Relaxed structures from a DFT study of these cases:
- solid In(iPr-guan)(NMe2)2; molecular crystal, 4 formula units per primitive cell, hypothetical packing copied from the Ga analogue
- gaseous In(iPr-guan)(NMe2)2; 4 formula units per primitive cell, hypothetical packing copied from the Ga analogue

They can include metastable forms, forms that only their symmetry keeps from distorting, and reference structures, such as a clean host or a free molecule. Many lattices were held, and may come from another functional.

The crystal (InC13H32N5), relaxed in rev-vdW-DF2 with the lattice free:
{"group": "P2_1/c", "cell": {"a": 8.579, "b": 13.857, "c": 16.212, "beta": 110.34}, "sites": [["C", "4e", 0.0953, 0.1352, 0.1932], ["C", "4e", 0.1112, 0.1355, 0.8367], ["C", "4e", 0.1433, 0.5998, 0.4882], ["C", "4e", 0.163, 0.681, 0.4284], ["C", "4e", 0.191, 0.2385, 0.6138], ["C", "4e", 0.2274, 0.5601, 0.0857], ["C", "4e", 0.2372, 0.715, 0.1526], ["C", "4e", 0.2936, 0.1037, 0.4139], ["C", "4e", 0.2964, 0.0585, 0.328], ["C", "4e", 0.3373, 0.5492, 0.8405], ["C", "4e", 0.3392, 0.1061, 0.1496], ["C", "4e", 0.345, 0.6915, 0.4365], ["C", "4e", 0.3657, 0.1159, 0.8073], ["H", "4e", 0.0132, 0.6046, 0.6753], ["H", "4e", 0.0142, 0.5935, 0.4865], ["H", "4e", 0.0938, 0.2127, 0.8173], ["H", "4e", 0.107, 0.575, 0.0314], ["H", "4e", 0.1187, 0.7392, 0.1017], ["H", "4e", 0.1205, 0.1885, 0.6402], ["H", "4e", 0.1241, 0.7499, 0.9497], ["H", "4e", 0.1311, 0.2449, 0.5414], ["H", "4e", 0.1785, 0.5303, 0.4662], ["H", "4e", 0.1802, 0.1337, 0.9094], ["H", "4e", 0.1954, 0.0698, 0.4337], ["H", "4e", 0.224, 0.6116, 0.557], ["H", "4e", 0.2361, 0.0186, 0.5969], ["H", "4e", 0.241, 0.5871, 0.8591], ["H", "4e", 0.2495, 0.7463, 0.714], ["H", "4e", 0.2685, 0.1817, 0.406], ["H", "4e", 0.3161, 0.2076, 0.6274], ["H", "4e", 0.3165, 0.0315, 0.1652], ["H", "4e", 0.3271, 0.581, 0.06], ["H", "4e", 0.3349, 0.1082, 0.0807], ["H", "4e", 0.3395, 0.7394, 0.1303], ["H", "4e", 0.3398, 0.5821, 0.7791], ["H", "4e", 0.3587, 0.7451, 0.3893], ["H", "4e", 0.3713, 0.1945, 0.7943], ["H", "4e", 0.3926, 0.6214, 0.4228], ["H", "4e", 0.3939, 0.0954, 0.3096], ["H", "4e", 0.4135, 0.0931, 0.4676], ["H", "4e", 0.4228, 0.7139, 0.5034], ["H", "4e", 0.4251, 0.0773, 0.7666], ["H", "4e", 0.4444, 0.1045, 0.8777], ["H", "4e", 0.4587, 0.5615, 0.8924], ["H", "4e", 0.4648, 0.1278, 0.1932], ["In", "4e", 0.1255, 0.5563, 0.2476], ["N", "4e", 0.0667, 0.6621, 0.3355], ["N", "4e", 0.1344, 0.0701, 0.259], ["N", "4e", 0.196, 0.0841, 0.787], ["N", "4e", 0.2093, 0.1689, 0.1582], ["N", "4e", 0.2465, 0.6115, 0.1666]]}

A free molecule (13 C, 32 H, 1 In and 5 N atoms), relaxed in rev-vdW-DF2:
51
pbc="F F F"
H 0.31 -0.841 3.327
H 0.727 -2.571 3.477
H -0.937 -2.026 3.833
H -1.403 -3.86 2.08
H 0.23 -4.067 1.384
H -1.112 -3.434 0.372
H 3.148 2.936 0.518
H 3.481 1.249 0.047
H 2.14 1.617 1.178
H 2.853 3.574 -1.881
H 1.646 2.692 -2.856
H 3.176 1.895 -2.388
H -2.743 0.329 -3.639
H -3.323 0.656 -1.984
H -2.14 -0.657 -2.277
H -1.947 2.686 -3.847
H -0.791 3.308 -2.638
H -2.503 3.047 -2.192
H -3.191 0.115 0.622
H -2.658 1.814 0.521
H -3.692 1.285 1.876
H -0.868 2.672 2.204
H -0.269 1.581 3.474
H -1.951 2.183 3.537
H 2.19 -2.364 1.199
H 2.903 -1.161 0.093
H 3.214 -2.902 -0.157
H 0.729 -2.037 -2.876
H 2.084 -1.008 -2.334
H 2.337 -2.757 -2.57
H -1.867 -0.192 2.705
H 0.81 -3.269 -0.705
C -0.24 -1.048 0.846
N -0.393 -2.059 1.774
N 1.724 2.134 -0.822
N -1.307 1.274 -2.41
N -0.53 0.235 1.128
N 0.204 -1.254 -0.411
C -0.065 -1.86 3.175
C -0.672 -3.425 1.377
C 2.658 1.97 0.272
C 2.373 2.585 -2.036
C -2.423 0.365 -2.576
C -1.649 2.633 -2.778
C -2.864 0.982 1.217
C -1.15 1.836 2.866
C 2.453 -2.166 0.148
C 1.615 -2.002 -2.224
C -1.608 0.642 2.029
C 1.225 -2.244 -0.766
In 0.064 0.913 -0.913

A free molecule (13 C, 32 H, 1 In and 5 N atoms), relaxed in rev-vdW-DF2:
51
pbc="F F F"
H -1.743 0.614 -3.893
H -0.795 1.798 -2.932
H -2.553 2.018 -3.14
H -3.377 -0.677 -0.771
H -3.773 -0.318 -2.473
H -4.024 0.935 -1.224
H 3.077 3.081 0.973
H 1.387 3.215 1.525
H 1.753 2.515 -0.084
H 1.967 1.833 3.569
H 3.652 1.723 2.994
H 2.722 0.233 3.311
H 3.026 -3.174 0.861
H 2.635 -3.412 2.585
H 3.298 -1.85 2.031
H 0.631 -3.757 0.266
H -0.674 -2.805 1.041
H 0.27 -3.981 1.998
H 0.163 -2.599 -1.88
H 0.284 -2.392 -3.65
H -1.136 -1.765 -2.773
H 2.459 -1.488 -1.624
H 2.726 0.154 -2.273
H 2.571 -1.237 -3.386
H -2.222 2.667 -0.207
H -1.031 2.832 1.11
H -2.771 3.06 1.443
H -2.008 -0.346 2.91
H -0.934 1.079 2.977
H -2.68 1.266 3.289
H 0.483 0.073 -3.369
H -3.2 0.657 0.958
C -0.989 0.266 -0.878
N -1.998 0.537 -1.773
N 2.217 1.231 1.521
N 1.263 -2.165 1.567
N 0.293 0.077 -1.253
N -1.196 0.166 0.451
C -1.754 1.269 -3.001
C -3.363 0.106 -1.54
C 2.096 2.56 0.962
C 2.649 1.253 2.903
C 2.609 -2.665 1.763
C 0.337 -3.214 1.197
C -0.046 -1.911 -2.715
C 2.202 -0.798 -2.447
C -2.043 2.472 0.862
C -1.938 0.728 2.681
C 0.69 -0.583 -2.501
C -2.166 0.979 1.191
In 0.956 -0.257 0.848
